Relaxed surfaces of LiCoP2O7 (P21)

Miller indices refer to the conventional cell with roughly a = 4.8 Å, b = 8.1 Å, c = 6.9 Å, beta = 109.4°. A slab's termination, or an adsorbate's site, needn't be the most stable one. Unless it was free, the lattice is the bulk crystal's, which may come from another functional.

A (001) slab with H added as an adsorbate (8 Co, 1 H, 8 Li, 56 O and 16 P atoms, net moment 1.9 μB), relaxed in r2SCAN+U with the first 28 atoms held:
89
Lattice="4.8143 8.01 0 -4.8143 8.01 0 0 0 28.788" pbc="T T F"
O 1.963 4.446 5.808
O 1.966 12.461 5.809
P 1.899 3.738 7.083
P 1.9 11.747 7.081
O -2.083 10.461 7.238
O 2.736 10.463 7.235
O 0.476 3.425 7.588
O 0.476 11.426 7.579
O 2.5 4.752 8.246
O -2.321 4.749 8.25
Co -0.64 2.208 8.397
Co -0.641 10.218 8.397
Li -0.489 7.001 8.845
Li -0.488 15.011 8.844
O -1.615 8.525 9.063
O 3.199 8.524 9.06
O 0.968 1.672 9.619
O 0.969 9.683 9.617
P -1.946 4.552 9.771
O -3.618 7.186 9.815
O 1.195 7.186 9.812
P -1.944 12.564 9.768
P -2.902 8.532 9.892
P 1.912 8.532 9.889
O -1.231 3.208 9.956
O -1.229 11.22 9.955
O -1.014 5.709 10.073
O -1.012 13.721 10.072
O 1.582 4.555 10.59
O 1.586 12.563 10.601
Li 0.428 11.048 11.035
Li 0.454 3.027 11.05
Co 0.526 6.009 11.38
O -2.482 8.766 11.427
O 2.332 8.767 11.424
Co 0.524 14.021 11.392
O -0.475 7.431 12.128
O 4.338 7.428 12.137
O -0.264 4.516 12.435
P -1.911 7.747 12.522
P 2.894 7.736 12.52
O -0.241 12.513 12.467
O -2.791 6.508 12.593
O 2.029 6.49 12.563
O 0.567 2.527 13.675
P -0.304 3.768 13.748
O 0.562 10.513 13.726
O -1.951 8.495 13.834
O 2.834 8.47 13.839
P -0.299 11.759 13.775
O -1.725 3.469 14.183
O -1.728 11.46 14.194
O 0.303 4.808 14.83
Co -2.77 10.006 14.858
Co 2.073 10.006 14.884
O 0.285 12.785 14.88
Li -2.751 7.009 15.121
Li 2.163 7.04 15.24
O -3.835 8.521 15.638
O 0.965 8.5 15.708
O 3.602 9.685 16.226
O -1.058 7.155 16.316
O -1.242 9.667 16.266
P 0.654 4.558 16.371
O 3.797 7.2 16.368
P 0.674 12.529 16.409
P -0.272 0.522 16.501
O 1.334 3.205 16.481
P -0.321 8.499 16.498
O 1.398 11.2 16.516
O -3.222 5.712 16.681
O 1.573 5.705 16.734
O -0.693 4.543 17.134
O -0.61 12.527 17.237
Li -1.788 11.058 17.335
Li -1.725 2.978 17.381
Co -1.683 6.094 17.747
Co 3.223 6.182 17.926
O 0.168 0.722 18.013
O 0.066 8.624 18.059
O -2.593 7.365 18.706
O -0.294 6.297 18.964
O 2.036 7.318 19.006
P 0.563 7.538 19.122
O -0.117 14.488 19.082
P -4.036 7.721 19.162
O -4.007 8.474 20.422
O 0.289 8.236 20.495
H -0.646 8.211 20.745

A (001) slab with H added as an adsorbate (8 Co, 1 H, 8 Li, 56 O and 16 P atoms, net moment 3 μB), relaxed in r2SCAN+U with the first 28 atoms held:
89
Lattice="4.8143 8.01 0 -4.8143 8.01 0 0 0 28.788" pbc="T T F"
O 1.963 4.446 5.808
O 1.966 12.461 5.809
P 1.899 3.738 7.083
P 1.9 11.747 7.081
O -2.083 10.461 7.238
O 2.736 10.463 7.235
O 0.476 3.425 7.588
O 0.476 11.426 7.579
O 2.5 4.752 8.246
O -2.321 4.749 8.25
Co -0.64 2.208 8.397
Co -0.641 10.218 8.397
Li -0.489 7.001 8.845
Li -0.488 15.011 8.844
O -1.615 8.525 9.063
O 3.199 8.524 9.06
O 0.968 1.672 9.619
O 0.969 9.683 9.617
P -1.946 4.552 9.771
O -3.618 7.186 9.815
O 1.195 7.186 9.812
P -1.944 12.564 9.768
P -2.902 8.532 9.892
P 1.912 8.532 9.889
O -1.231 3.208 9.956
O -1.229 11.22 9.955
O -1.014 5.709 10.073
O -1.012 13.721 10.072
O 1.573 4.551 10.576
O 1.59 12.572 10.595
Li 0.476 3.03 11.022
Li 0.455 11.048 11.022
Co 0.513 5.989 11.31
O -2.479 8.775 11.415
O 2.338 8.768 11.414
Co 0.532 14.016 11.412
O -0.448 7.43 12.095
O 4.284 7.36 12.178
O -0.21 4.486 12.383
O -0.18 12.422 12.428
O 1.945 6.478 12.49
P 2.835 7.715 12.502
P -1.875 7.757 12.496
O -2.78 6.534 12.603
O 0.667 2.481 13.65
P -0.259 3.698 13.683
O 0.646 10.449 13.745
P -0.252 11.683 13.748
O -1.895 8.548 13.791
O 2.784 8.457 13.819
O -1.703 3.36 14.017
O -1.702 11.404 14.094
O 0.287 4.736 14.786
Co -2.696 9.979 14.834
O 0.31 12.747 14.823
Co 2.112 9.978 14.868
Li -2.627 6.99 15.092
Li 2.144 7.012 15.201
O -3.771 8.514 15.531
O 1.05 8.55 15.628
O -1.224 9.681 16.085
O 3.621 9.676 16.056
O -0.947 7.18 16.206
O 3.871 7.174 16.22
P -0.243 0.508 16.345
O 1.474 3.102 16.302
P 0.744 4.453 16.286
P 0.75 12.497 16.335
P -0.268 8.531 16.393
O 1.506 11.158 16.356
O 1.689 5.593 16.596
O -3.144 5.651 16.645
O -0.501 4.398 17.163
O -0.505 12.459 17.202
Li -1.671 10.986 17.308
Li -1.641 2.908 17.365
Co -1.545 6.091 17.747
Co 3.232 6.17 17.794
O 0.147 0.779 17.868
O 0.058 8.763 17.926
O 2.095 7.42 18.626
O -2.657 7.571 18.84
O -0.187 6.497 18.996
O -0.094 14.547 18.962
P 0.678 7.758 19.101
P -4.245 7.877 19.157
H -2.12 7.921 19.571
O 0.563 8.514 20.352
O -4.341 8.686 20.359

A (001) slab with H added as an adsorbate (8 Co, 1 H, 8 Li, 56 O and 16 P atoms, net moment 1 μB), relaxed in r2SCAN+U with the first 28 atoms held:
89
Lattice="4.8143 8.01 0 -4.8143 8.01 0 0 0 28.788" pbc="T T F"
O 1.963 4.446 5.808
O 1.966 12.461 5.809
P 1.899 3.738 7.083
P 1.9 11.747 7.081
O -2.083 10.461 7.238
O 2.736 10.463 7.235
O 0.476 3.425 7.588
O 0.476 11.426 7.579
O 2.5 4.752 8.246
O -2.321 4.749 8.25
Co -0.64 2.208 8.397
Co -0.641 10.218 8.397
Li -0.489 7.001 8.845
Li -0.488 15.011 8.844
O -1.615 8.525 9.063
O 3.199 8.524 9.06
O 0.968 1.672 9.619
O 0.969 9.683 9.617
P -1.946 4.552 9.771
O -3.618 7.186 9.815
O 1.195 7.186 9.812
P -1.944 12.564 9.768
P -2.902 8.532 9.892
P 1.912 8.532 9.889
O -1.231 3.208 9.956
O -1.229 11.22 9.955
O -1.014 5.709 10.073
O -1.012 13.721 10.072
O 1.586 4.552 10.592
O 1.584 12.56 10.596
Li 0.449 3.031 11.031
Li 0.45 11.041 11.041
Co 0.528 6.008 11.39
O -2.478 8.764 11.426
O 2.332 8.766 11.425
Co 0.528 14.026 11.389
O -0.478 7.417 12.142
O 4.337 7.428 12.133
O -0.222 4.466 12.447
P -1.919 7.739 12.524
P 2.897 7.745 12.524
O -0.223 12.518 12.47
O -2.789 6.497 12.576
O 2.026 6.502 12.581
O 0.599 2.474 13.718
O 0.598 10.525 13.725
P -0.269 3.719 13.76
O -1.965 8.49 13.835
O 2.86 8.493 13.837
P -0.273 11.767 13.779
O -1.711 3.41 14.149
O -1.715 11.443 14.15
O 0.296 4.742 14.857
Co -2.7 10.011 14.896
Co 2.09 10.017 14.902
O 0.277 12.788 14.893
Li 2.16 7.035 15.231
Li -2.605 7.046 15.279
O -3.771 8.545 15.723
O 1.057 8.566 15.7
O -1.16 9.713 16.199
O 3.644 9.725 16.209
O -0.957 7.207 16.304
P 0.731 4.507 16.384
O 3.831 7.229 16.364
P 0.7 12.561 16.428
P -0.251 0.554 16.52
O 1.469 3.172 16.459
P -0.251 8.528 16.5
O 1.434 11.229 16.503
O 1.66 5.672 16.646
O -3.195 5.722 16.719
O -0.53 4.462 17.239
O -0.588 12.552 17.262
Li -1.673 11.003 17.409
Li -1.696 2.98 17.455
Co -1.582 6.065 17.882
Co 3.217 6.207 17.892
O 0.128 8.738 18.025
O 0.112 0.781 18.054
O 2.082 7.322 18.761
O -2.696 7.581 18.976
O -0.112 14.511 19.06
O -0.253 6.521 19.174
P 0.658 7.74 19.235
P -4.275 7.848 19.313
H -2.15 7.842 19.736
O 0.655 8.548 20.454
O -4.409 8.589 20.553

A (001) slab with H added as an adsorbate (8 Co, 1 H, 8 Li, 56 O and 16 P atoms, net moment 1 μB), relaxed in r2SCAN+U with the first 28 atoms held:
89
Lattice="4.8143 8.01 0 -4.8143 8.01 0 0 0 28.788" pbc="T T F"
O 1.963 4.446 5.808
O 1.966 12.461 5.809
P 1.899 3.738 7.083
P 1.9 11.747 7.081
O -2.083 10.461 7.238
O 2.736 10.463 7.235
O 0.476 3.425 7.588
O 0.476 11.426 7.579
O 2.5 4.752 8.246
O -2.321 4.749 8.25
Co -0.64 2.208 8.397
Co -0.641 10.218 8.397
Li -0.489 7.001 8.845
Li -0.488 15.011 8.844
O -1.615 8.525 9.063
O 3.199 8.524 9.06
O 0.968 1.672 9.619
O 0.969 9.683 9.617
P -1.946 4.552 9.771
O -3.618 7.186 9.815
O 1.195 7.186 9.812
P -1.944 12.564 9.768
P -2.902 8.532 9.892
P 1.912 8.532 9.889
O -1.231 3.208 9.956
O -1.229 11.22 9.955
O -1.014 5.709 10.073
O -1.012 13.721 10.072
O 1.584 4.55 10.587
O 1.585 12.561 10.599
Li 0.452 3.031 11.026
Li 0.45 11.04 11.044
Co 0.525 6.008 11.386
O -2.478 8.764 11.428
O 2.331 8.765 11.425
Co 0.529 14.026 11.393
O -0.479 7.416 12.145
O 4.335 7.428 12.133
O -0.218 4.463 12.429
P -1.918 7.744 12.531
P 2.892 7.737 12.518
O -0.228 12.521 12.483
O -2.792 6.503 12.585
O 2.028 6.49 12.563
O 0.59 2.475 13.717
P -0.286 3.715 13.741
O 0.575 10.513 13.727
O -1.96 8.494 13.843
O 2.841 8.479 13.832
P -0.286 11.76 13.786
O -1.739 3.403 14.087
O -1.731 11.437 14.154
O 0.248 4.741 14.845
Co -2.713 10.022 14.911
Co 2.088 10.019 14.885
O 0.251 12.767 14.917
Li 2.193 7.061 15.249
Li -2.626 7.059 15.264
O -3.75 8.574 15.738
O 1.052 8.568 15.703
O 3.65 9.752 16.142
O -1.157 9.716 16.248
O -0.941 7.211 16.333
P 0.685 4.529 16.375
O 3.858 7.254 16.357
P 0.713 12.532 16.439
P -0.257 0.581 16.501
O 1.442 3.205 16.468
P -0.227 8.55 16.54
O 1.446 11.198 16.49
O 1.606 5.705 16.62
O -3.168 5.689 16.7
O -0.584 4.508 17.221
O -0.533 12.529 17.329
Li -1.675 2.979 17.431
Li -1.699 11.008 17.457
Co 3.157 6.147 17.837
Co -1.601 6.21 17.875
O 0.04 0.874 18.037
O 0.18 8.715 18.056
O -2.729 7.568 18.625
O 2.094 7.297 18.94
O -0.241 6.454 19.096
P -4.014 8.067 19.228
P 0.665 7.701 19.28
O -0.161 14.758 19.367
H 4.048 6.92 20.109
O -4.038 8.881 20.431
O 0.469 8.428 20.536

A (001) slab with H added as an adsorbate (8 Co, 1 H, 8 Li, 56 O and 16 P atoms, net moment 3 μB), relaxed in r2SCAN+U with the first 28 atoms held:
89
Lattice="4.8143 8.01 0 -4.8143 8.01 0 0 0 28.788" pbc="T T F"
O 1.963 4.446 5.808
O 1.966 12.461 5.809
P 1.899 3.738 7.083
P 1.9 11.747 7.081
O -2.083 10.461 7.238
O 2.736 10.463 7.235
O 0.476 3.425 7.588
O 0.476 11.426 7.579
O 2.5 4.752 8.246
O -2.321 4.749 8.25
Co -0.64 2.208 8.397
Co -0.641 10.218 8.397
Li -0.489 7.001 8.845
Li -0.488 15.011 8.844
O -1.615 8.525 9.063
O 3.199 8.524 9.06
O 0.968 1.672 9.619
O 0.969 9.683 9.617
P -1.946 4.552 9.771
O -3.618 7.186 9.815
O 1.195 7.186 9.812
P -1.944 12.564 9.768
P -2.902 8.532 9.892
P 1.912 8.532 9.889
O -1.231 3.208 9.956
O -1.229 11.22 9.955
O -1.014 5.709 10.073
O -1.012 13.721 10.072
O 1.585 4.551 10.59
O 1.585 12.561 10.598
Li 0.45 3.031 11.033
Li 0.449 11.038 11.04
Co 0.527 6.01 11.388
O -2.479 8.765 11.428
O 2.334 8.765 11.424
Co 0.527 14.023 11.391
O -0.48 7.418 12.141
O 4.336 7.424 12.135
O -0.219 4.474 12.45
P -1.919 7.742 12.528
P 2.895 7.741 12.521
O -0.237 12.503 12.46
O -2.792 6.501 12.584
O 2.026 6.497 12.57
O 0.602 2.484 13.725
O 0.6 10.513 13.711
P -0.265 3.73 13.765
O -1.958 8.491 13.842
O 2.852 8.492 13.831
P -0.275 11.752 13.77
O -1.71 3.42 14.146
O -1.711 11.425 14.163
O 0.299 4.755 14.86
Co -2.71 10.014 14.915
Co 2.099 10.015 14.888
O 0.28 12.775 14.875
Li -2.63 7.049 15.243
Li 2.21 7.043 15.281
O -3.747 8.567 15.737
O 1.05 8.559 15.693
O -1.157 9.714 16.241
O 3.644 9.709 16.181
O -0.949 7.211 16.33
O 3.875 7.199 16.31
P 0.716 4.529 16.395
P 0.716 12.548 16.404
P -0.26 0.524 16.493
O 1.455 3.197 16.485
P -0.228 8.549 16.527
O 1.431 11.203 16.479
O -3.149 5.689 16.663
O 1.634 5.701 16.668
O -0.571 4.504 17.218
O -0.539 12.56 17.276
Li -1.688 2.984 17.408
Li -1.673 11.034 17.432
Co 3.169 6.115 17.882
Co -1.578 6.185 17.86
O 0.055 0.76 18.042
O 0.167 8.717 18.047
O -2.759 7.413 18.706
O 2.123 7.314 18.862
O -0.203 6.439 19.066
P 0.693 7.691 19.236
P -4.069 7.926 19.238
O -0.244 14.611 19.326
H 3.996 6.766 20.096
O 0.537 8.399 20.51
O -4.148 8.687 20.472

A (001) slab with H added as an adsorbate (8 Co, 1 H, 8 Li, 56 O and 16 P atoms, net moment 7 μB), relaxed in r2SCAN+U with the first 28 atoms held:
89
Lattice="4.8143 8.01 0 -4.8143 8.01 0 0 0 28.788" pbc="T T F"
O 1.963 4.446 5.808
O 1.966 12.461 5.809
P 1.899 3.738 7.083
P 1.9 11.747 7.081
O -2.083 10.461 7.238
O 2.736 10.463 7.235
O 0.476 3.425 7.588
O 0.476 11.426 7.579
O 2.5 4.752 8.246
O -2.321 4.749 8.25
Co -0.64 2.208 8.397
Co -0.641 10.218 8.397
Li -0.489 7.001 8.845
Li -0.488 15.011 8.844
O -1.615 8.525 9.063
O 3.199 8.524 9.06
O 0.968 1.672 9.619
O 0.969 9.683 9.617
P -1.946 4.552 9.771
O -3.618 7.186 9.815
O 1.195 7.186 9.812
P -1.944 12.564 9.768
P -2.902 8.532 9.892
P 1.912 8.532 9.889
O -1.231 3.208 9.956
O -1.229 11.22 9.955
O -1.014 5.709 10.073
O -1.012 13.721 10.072
O 1.585 4.55 10.59
O 1.585 12.561 10.598
Li 0.449 3.032 11.04
Li 0.449 11.037 11.04
Co 0.528 6.014 11.384
O -2.483 8.768 11.428
O 2.336 8.76 11.426
Co 0.525 14.019 11.391
O -0.478 7.43 12.133
O 4.337 7.417 12.14
O -0.238 12.488 12.448
O -0.232 4.509 12.454
P -1.916 7.745 12.522
P 2.894 7.734 12.525
O -2.79 6.504 12.587
O 2.027 6.489 12.564
O 0.575 2.516 13.708
O 0.577 10.492 13.715
P -0.295 3.762 13.765
O -1.961 8.495 13.835
O 2.848 8.469 13.843
P -0.288 11.734 13.757
O -1.734 11.425 14.142
O -1.725 3.454 14.161
O 0.28 4.789 14.871
Co -2.748 10.017 14.872
Co 2.097 10.011 14.898
O 0.263 12.757 14.862
Li -2.698 7.025 15.183
Li 2.21 7.059 15.273
O 1.027 8.534 15.742
O -3.771 8.562 15.697
O -1.193 9.726 16.207
O 3.648 9.701 16.244
O -1.018 7.226 16.333
P 0.684 4.546 16.401
O 3.867 7.204 16.35
P 0.692 12.531 16.393
P -0.238 0.528 16.532
O 1.398 3.206 16.483
P -0.282 8.56 16.499
O 1.42 11.197 16.492
O -3.183 5.689 16.628
O 1.601 5.706 16.724
O -0.619 4.534 17.227
O -0.574 12.528 17.243
Li -1.72 2.989 17.403
Li -1.727 11.053 17.371
Co -1.614 6.167 17.828
Co 3.203 6.177 17.914
O 0.188 0.713 18.052
O 0.036 8.746 18.066
O -2.686 7.27 18.76
O 2.144 7.582 18.837
O -0.127 6.437 19.082
P 0.685 7.706 19.119
P -4.11 7.714 19.246
O -0.19 14.5 19.175
O -4.01 8.502 20.476
O 0.504 8.463 20.48
H -0.378 8.362 20.861

A (001) slab with H added as an adsorbate (8 Co, 1 H, 8 Li, 56 O and 16 P atoms, net moment 1 μB), relaxed in r2SCAN+U with the first 28 atoms held:
89
Lattice="4.8143 8.01 0 -4.8143 8.01 0 0 0 28.788" pbc="T T F"
O 1.963 4.446 5.808
O 1.966 12.461 5.809
P 1.899 3.738 7.083
P 1.9 11.747 7.081
O -2.083 10.461 7.238
O 2.736 10.463 7.235
O 0.476 3.425 7.588
O 0.476 11.426 7.579
O 2.5 4.752 8.246
O -2.321 4.749 8.25
Co -0.64 2.208 8.397
Co -0.641 10.218 8.397
Li -0.489 7.001 8.845
Li -0.488 15.011 8.844
O -1.615 8.525 9.063
O 3.199 8.524 9.06
O 0.968 1.672 9.619
O 0.969 9.683 9.617
P -1.946 4.552 9.771
O -3.618 7.186 9.815
O 1.195 7.186 9.812
P -1.944 12.564 9.768
P -2.902 8.532 9.892
P 1.912 8.532 9.889
O -1.231 3.208 9.956
O -1.229 11.22 9.955
O -1.014 5.709 10.073
O -1.012 13.721 10.072
O 1.585 4.551 10.592
O 1.584 12.56 10.595
Li 0.45 3.03 11.041
Li 0.45 11.04 11.031
Co 0.527 6.014 11.387
O -2.482 8.766 11.427
O 2.336 8.763 11.425
Co 0.526 14.02 11.39
O -0.478 7.426 12.134
O 4.335 7.417 12.146
O -0.222 12.479 12.445
O -0.231 4.502 12.463
P -1.919 7.741 12.523
P 2.893 7.741 12.527
O -2.788 6.496 12.574
O 2.023 6.498 12.576
O 0.584 2.505 13.717
O 0.599 10.489 13.719
P -0.276 3.755 13.775
O -1.964 8.486 13.836
O 2.847 8.489 13.839
P -0.279 11.728 13.755
O -1.725 11.406 14.118
O -1.716 3.438 14.164
O 0.291 4.776 14.88
Co -2.732 10.013 14.89
Co 2.107 10.02 14.904
O 0.258 12.751 14.863
Li -2.642 7.043 15.242
Li 2.199 7.048 15.281
O -3.764 8.564 15.705
O 1.055 8.561 15.734
O -1.169 9.731 16.196
O 3.649 9.71 16.215
O -0.97 7.226 16.325
O 3.869 7.209 16.342
P 0.703 4.533 16.417
P 0.699 12.529 16.392
P -0.239 0.537 16.528
O 1.436 3.197 16.473
P -0.263 8.558 16.498
O 1.44 11.195 16.473
O -3.183 5.686 16.637
O 1.627 5.693 16.727
O -0.583 4.499 17.244
O -0.561 12.512 17.249
Li -1.694 2.978 17.428
Li -1.706 11.032 17.39
Co -1.625 6.149 17.853
Co 3.231 6.191 17.913
O 0.145 0.745 18.047
O 0.069 8.763 18.054
O -2.697 7.36 18.791
O 2.165 7.589 18.82
O -0.117 6.465 19.112
P 0.706 7.715 19.118
O -0.175 14.509 19.142
P -4.111 7.753 19.245
O -4.152 8.524 20.492
O 0.559 8.51 20.464
H -0.31 8.404 20.871

A (001) slab (8 Co, 8 Li, 56 O and 16 P atoms), relaxed in r2SCAN+U with the first 28 atoms held:
88
Lattice="4.8143 8.01 0 -4.8143 8.01 0 0 0 28.788" pbc="T T F"
O 1.963 4.446 5.808
O 1.966 12.461 5.809
P 1.899 3.738 7.083
P 1.9 11.747 7.081
O -2.083 10.461 7.238
O 2.736 10.463 7.235
O 0.476 3.425 7.588
O 0.476 11.426 7.579
O 2.5 4.752 8.246
O -2.321 4.749 8.25
Co -0.64 2.208 8.397
Co -0.641 10.218 8.397
Li -0.489 7.001 8.845
Li -0.488 15.011 8.844
O -1.615 8.525 9.063
O 3.199 8.524 9.06
O 0.968 1.672 9.619
O 0.969 9.683 9.617
P -1.946 4.552 9.771
O -3.618 7.186 9.815
O 1.195 7.186 9.812
P -1.944 12.564 9.768
P -2.902 8.532 9.892
P 1.912 8.532 9.889
O -1.231 3.208 9.956
O -1.229 11.22 9.955
O -1.014 5.709 10.073
O -1.012 13.721 10.072
O 1.585 4.551 10.591
O 1.584 12.56 10.596
Li 0.451 3.028 11.036
Li 0.449 11.039 11.037
Co 0.526 6.011 11.387
O -2.48 8.765 11.427
O 2.335 8.764 11.425
Co 0.526 14.022 11.389
O -0.479 7.42 12.139
O 4.335 7.421 12.14
O -0.232 4.484 12.449
O -0.232 12.495 12.45
P -1.919 7.741 12.525
P 2.894 7.741 12.525
O -2.791 6.499 12.578
O 2.024 6.498 12.575
O 0.598 2.492 13.707
O 0.596 10.504 13.712
P -0.274 3.734 13.761
O -1.961 8.488 13.839
O 2.849 8.488 13.838
P -0.274 11.747 13.762
O -1.714 3.412 14.146
O -1.715 11.427 14.146
O 0.285 4.757 14.861
Co -2.719 10.017 14.897
Co 2.094 10.017 14.901
O 0.286 12.77 14.861
Li -2.645 7.038 15.252
Li 2.171 7.039 15.25
O -3.777 8.56 15.696
O 1.036 8.558 15.698
O -1.181 9.719 16.21
O 3.634 9.714 16.218
O -0.965 7.219 16.336
O 3.855 7.214 16.331
P 0.708 4.529 16.397
P 0.708 12.539 16.398
P -0.247 0.548 16.521
O 1.425 3.184 16.474
P -0.25 8.563 16.52
O 1.426 11.194 16.474
O -3.163 5.68 16.67
O 1.651 5.681 16.667
O -0.577 4.523 17.228
O -0.579 12.531 17.225
Li -1.704 2.997 17.442
Li -1.705 11.007 17.441
Co -1.549 6.215 17.895
Co 3.258 6.216 17.889
O 0.127 0.743 18.042
O 0.115 8.767 18.042
O -2.672 7.416 18.713
O 2.147 7.447 18.687
O -0.104 6.466 19.052
O -0.12 14.465 19.054
P -4.097 7.738 19.21
P 0.726 7.754 19.202
O -4.162 8.448 20.484
O 0.669 8.462 20.478
